Relaxed structures: TiFe7

One point defect at a time was put into TiFe7: Fe vacancy (next to 8 Fe); Fe vacancy (next to 6 Fe and 2 Ti). The perfect cell has 32 atoms. Its lattice was held, and the atoms relaxed.

TiFe7 (Im-3m), spin-polarized, relaxed in r2SCAN (VASP) (doubtful):
{"group": "Im-3m", "cell": {"a": 5.768}, "sites": [["Fe", "6b", 0, 0, 0.5], ["Fe", "8c", 0.25, 0.25, 0.25], ["Ti", "2a", 0, 0, 0]]}

TiFe7 (Im-3m), spin-polarized, relaxed in PBEsol (GPAW) (doubtful):
{"group": "Im-3m", "cell": {"a": 5.668}, "sites": [["Fe", "6b", 0, 0, 0.5], ["Fe", "8c", 0.25, 0.25, 0.25], ["Ti", "2a", 0, 0, 0]]}

A neutral Fe vacancy (next to 8 Fe) in TiFe7 (Im-3m), 32-atom cell, spin-polarized, relaxed in r2SCAN (VASP) (doubtful):
{"group": "I4/mmm", "cell": {"a": 8.158, "c": 11.536}, "sites": [["Fe", "2b", 0, 0, 0.5], ["Fe", "4d", 0, 0.5, 0.25], ["Fe", "8f", 0.25, 0.25, 0.25], ["Fe", "8h", 0.245, 0.245, 0.5], ["Fe", "16n", 0, 0.239, 0.1183], ["Fe", "16n", 0, 0.2529, 0.3738], ["Ti", "4c", 0, 0.5, 0], ["Ti", "4e", 0, 0, 0.2561]]}

A neutral Fe vacancy (next to 8 Fe) in TiFe7 (Im-3m), 32-atom cell, spin-polarized, relaxed in PBEsol (GPAW) (doubtful):
{"group": "I4/mmm", "cell": {"a": 8.015, "c": 11.335}, "sites": [["Fe", "2b", 0, 0, 0.5], ["Fe", "4d", 0, 0.5, 0.25], ["Fe", "8f", 0.25, 0.25, 0.25], ["Fe", "8h", 0.2486, 0.2486, 0.5], ["Fe", "16n", 0, 0.2451, 0.1212], ["Fe", "16n", 0, 0.2506, 0.3745], ["Ti", "4c", 0, 0.5, 0], ["Ti", "4e", 0, 0, 0.2503]]}

A neutral Fe vacancy (next to 6 Fe and 2 Ti) in TiFe7 (Im-3m), 32-atom cell, spin-polarized, relaxed in r2SCAN (VASP) (doubtful):
{"group": "R-3m", "cell": {"a": 8.158, "c": 19.982}, "sites": [["Fe", "3a", 0, 0, 0], ["Fe", "6c", 0, 0, 0.2527], ["Fe", "9d", 0, 0.5, 0.5], ["Fe", "9e", 0, 0.5, 0], ["Fe", "18h", 0.0037, 0.5018, 0.3749], ["Fe", "18h", 0.0063, 0.5032, 0.7484], ["Fe", "18h", 0.0091, 0.5045, 0.1277], ["Ti", "6c", 0, 0, 0.1259], ["Ti", "6c", 0, 0, 0.3855]]}

A neutral Fe vacancy (next to 6 Fe and 2 Ti) in TiFe7 (Im-3m), 32-atom cell, spin-polarized, relaxed in PBEsol (GPAW) (doubtful):
{"group": "R-3m", "cell": {"a": 8.015, "c": 19.633}, "sites": [["Fe", "3a", 0, 0, 0], ["Fe", "6c", 0, 0, 0.2522], ["Fe", "9d", 0, 0.5, 0.5], ["Fe", "9e", 0, 0.5, 0], ["Fe", "18h", 0.002, 0.501, 0.3747], ["Fe", "18h", 0.0034, 0.5017, 0.7496], ["Fe", "18h", 0.0047, 0.5024, 0.1265], ["Ti", "6c", 0, 0, 0.1257], ["Ti", "6c", 0, 0, 0.3838]]}
